Relaxed structures from a DFT study of gaseous AlH2(OMe); name: dihydrido(methoxo)aluminium

They can include metastable forms and fragments. An ion may have rearranged or come apart. Learned potentials proposed many of the starting structures.

The neutral form of AlH2(OMe) (1 Al, 1 C, 5 H and 1 O atoms, singlet), relaxed in ωB97X-D3(BJ):
8
pbc="F F F"
Al -1.409 0.32 0.63
H -1.731 -1.174 1.038
H -2.364 1.545 0.885
C 1.136 -0.172 -0.522
O 0.059 0.649 -0.137
H 1.289 -0.103 -1.604
H 0.967 -1.225 -0.264
H 2.053 0.161 -0.026

The cation of AlH2(OMe) (1 Al, 1 C, 5 H and 1 O atoms, charge +1, doublet), relaxed in ωB97X-D3(BJ):
8
pbc="F F F"
Al -1.642 0.581 0.495
H -2.594 -0.641 0.348
H -1.507 2.107 0.771
C 1.175 -0.4 -0.392
O 0.051 -0.059 0.303
H 1.125 -0.169 -1.455
H 1.352 -1.48 -0.195
H 2.04 0.06 0.126

The anion of AlH2(OMe) (1 Al, 1 C, 5 H and 1 O atoms, charge -1, doublet), relaxed in ωB97X-D3(BJ):
8
pbc="F F F"
Al -1.57 -0.03 0.299
H -1.339 -1.56 0.848
H -2.463 0.89 1.304
C 1.096 0.122 -0.505
O 0.013 0.75 0.092
H 1.038 0.146 -1.608
H 1.188 -0.939 -0.212
H 2.036 0.622 -0.219
